Relaxed structures: R-3m BaNiF6(10-10) on P21/c LaVO4(001)

1 cell of BaNiF6(10-10) on 1 of LaVO4(001), with [0001] along [100]; the film is strained by +0.1% and −3.0% in the plane and +1.3% along its normal. The learned potential PET-MAD placed the film on the substrate, for up to three pairs of terminations. DFT then relaxed up to 6 Å on each side of the interface, with the rest of the substrate held and the rest of the film rigid, and the same atoms of each slab alone.

The interface (9 Ba, 54 F, 12 La, 9 Ni, 48 O and 12 V atoms), relaxed in r2SCAN+rVV10:
144
Lattice="6.707 0 0 0 7.2579 0 0 0 53.76" pbc="T T F"
O 3.799 4.621 6.709
O 3.355 1.456 7.302
O 1.444 6.176 7.38
V 2.485 4.872 7.745
O 1.301 3.582 7.932
La 5.758 4.83 8.12
O 5.638 7.222 8.16
La 1.194 1.166 8.469
V 4.459 1.186 8.504
O 5.48 2.527 8.901
O 3.42 5.187 9.163
O 3.435 0.877 9.845
O 1.069 6.583 10.124
O 0.88 2.116 10.704
O 5.733 4.795 10.651
V 6.675 6.089 11.3
La 3.283 6.136 11.393
O 3.135 3.654 11.634
O 5.528 0.034 11.715
La 5.341 2.502 11.792
V 1.964 2.448 11.977
O 2.899 1.128 12.543
O 1.052 5.652 12.519
O 0.87 2.857 13.203
O 5.294 4.401 13.423
O 5.112 1.606 14.107
O 3.265 6.13 14.083
V 4.216 4.827 14.665
La 0.826 4.766 14.826
O 3.056 3.611 15.047
O 0.661 7.24 14.969
La 2.89 1.137 15.19
V 6.207 1.198 15.351
O 0.452 2.501 15.932
O 5.312 5.235 15.908
O 5.13 0.772 16.593
O 2.847 6.486 16.812
O 2.665 2.023 17.497
O 0.817 4.757 17.473
V 1.769 6.06 18.054
La 5.086 6.121 18.215
O 0.608 0.018 18.436
O 4.921 3.647 18.358
La 0.443 2.492 18.579
V 3.76 2.431 18.74
O 4.712 1.128 19.322
O 2.865 5.652 19.298
O 2.682 2.857 19.982
O 0.4 4.401 20.202
O 0.217 1.606 20.886
O 5.077 6.13 20.862
V 6.031 4.827 21.439
La 2.648 4.776 21.62
O 2.473 7.254 21.727
O 4.869 3.616 21.818
La 4.707 1.126 21.982
V 1.303 1.192 22.117
O 0.417 5.225 22.681
O 2.209 2.513 22.751
O 0.218 0.707 23.311
O 4.588 6.422 23.587
O 4.458 1.969 24.259
O 2.566 4.756 24.387
V 3.541 6.091 24.884
La 0.13 6.105 24.994
O 6.593 3.651 25.145
O 2.373 0.054 25.244
La 2.156 2.482 25.291
V 5.481 2.385 25.567
O 6.549 1.126 25.986
O 4.627 5.793 26.132
O 4.239 2.749 26.689
F 2.147 4.527 26.976
F 0.159 5.82 27.633
F 0.172 3.331 27.9
Ni 1.19 4.644 28.478
Ba 4.565 4.629 28.577
F 2.253 5.973 29.038
F 6.664 0.933 29.237
F 2.243 3.432 29.247
F 4.563 2.205 29.843
F 0.201 4.777 29.944
F 4.566 7.008 29.931
Ni 5.603 1.005 30.632
Ba 2.234 0.998 30.668
F 6.627 2.283 31.319
F 4.421 4.62 31.342
F 6.625 7.055 31.432
F 2.344 5.868 32.031
F 4.535 1.053 32.065
F 2.34 3.387 32.051
Ba 0.025 4.635 32.758
Ni 3.377 4.63 32.771
F 2.18 1.005 33.444
F 4.418 3.399 33.489
F 4.417 5.862 33.499
F 0.095 2.239 34.155
F 2.33 4.63 34.205
F 0.093 7.029 34.155
Ni 1.137 1.004 34.884
Ba 4.491 1.005 34.883
F 2.181 2.233 35.619
F 6.652 4.634 35.563
F 2.182 7.028 35.609
F 0.094 1.001 36.324
F 4.565 3.4 36.274
F 4.567 5.868 36.275
Ba 2.255 4.634 37.003
Ni 5.609 4.633 37.004
F 4.416 1.005 37.683
F 6.653 3.399 37.729
F 6.652 5.862 37.738
F 2.331 2.239 38.394
F 4.566 4.63 38.444
F 2.329 7.029 38.394
Ba 0.019 1.005 39.122
Ni 3.373 1.004 39.123
F 2.18 4.634 39.803
F 4.418 7.028 39.848
F 4.417 2.233 39.858
F 0.093 3.4 40.513
F 0.095 5.868 40.514
F 2.33 1.001 40.563
Ni 1.136 4.633 41.241
Ba 4.481 4.636 41.253
F 0.004 1.016 41.989
F 2.171 3.393 41.976
F 2.168 5.874 41.982
F 4.623 2.26 42.679
F 0.084 4.627 42.674
F 4.624 7.022 42.659
Ba 2.31 1.006 43.374
Ni 5.636 1.006 43.42
F 4.317 4.649 44.116
F 6.669 2.226 44.197
F 6.671 7.035 44.176
F 4.571 0.99 44.82
F 2.264 3.357 44.867
F 2.259 5.92 44.882
Ba 6.629 4.637 45.413
Ni 3.296 4.637 45.596
F 4.353 3.415 46.294
F 4.343 5.852 46.317
F 2.208 4.624 46.986

The strained slab of R-3m BaNiF6(10-10) alone (9 Ba, 54 F and 9 Ni atoms), relaxed in r2SCAN+rVV10:
72
Lattice="6.707 0 0 0 7.2579 0 0 0 33.6" pbc="T T F"
F 2.31 4.771 6.875
F 0.17 3.492 7.429
F 0.182 5.917 7.704
Ni 1.231 4.622 8.262
Ba 4.606 4.632 8.406
F 2.284 3.284 8.845
F 6.647 1.137 9.004
F 2.278 5.81 9.108
F 4.555 7.095 9.527
F 4.554 2.288 9.736
F 0.205 4.461 9.728
Ba 2.21 1.002 10.419
Ni 5.587 1.002 10.392
F 6.602 6.953 11.03
F 4.425 4.672 11.126
F 6.601 2.17 11.249
F 4.511 0.892 11.812
F 2.352 3.403 11.814
F 2.343 5.889 11.863
Ba 0.034 4.628 12.531
Ni 3.382 4.639 12.562
F 2.188 1.004 13.234
F 4.426 3.398 13.28
F 4.425 5.861 13.29
F 0.103 2.238 13.945
F 0.102 7.028 13.945
F 2.338 4.629 13.995
Ni 1.145 1.003 14.674
Ba 4.499 1.004 14.674
F 2.189 2.232 15.409
F 6.66 4.633 15.354
F 2.19 7.027 15.399
F 0.102 1 16.115
F 4.573 3.399 16.065
F 4.575 5.867 16.065
Ba 2.263 4.633 16.793
Ni 5.617 4.632 16.794
F 4.424 1.004 17.473
F 6.661 3.398 17.519
F 6.66 5.861 17.529
F 2.339 2.238 18.185
F 4.574 4.629 18.234
F 2.337 7.028 18.184
Ba 0.028 1.004 18.913
Ni 3.381 1.003 18.914
F 4.425 2.232 19.648
F 2.188 4.633 19.593
F 4.426 7.027 19.639
F 0.102 3.399 20.304
F 0.103 5.867 20.304
F 2.338 1 20.354
Ni 1.144 4.632 21.032
Ba 4.489 4.634 21.043
F 0.012 1.015 21.779
F 2.179 3.392 21.767
F 2.176 5.873 21.773
F 4.632 7.021 22.449
F 4.631 2.259 22.47
F 0.092 4.625 22.464
Ba 2.318 1.005 23.165
Ni 5.644 1.005 23.211
F 4.325 4.648 23.907
F 6.677 2.225 23.988
F 6.68 7.034 23.966
F 4.579 0.989 24.61
F 2.272 3.356 24.657
F 2.267 5.918 24.672
Ba 6.637 4.636 25.203
Ni 3.304 4.636 25.387
F 4.361 3.414 26.084
F 4.351 5.851 26.107
F 2.216 4.623 26.777
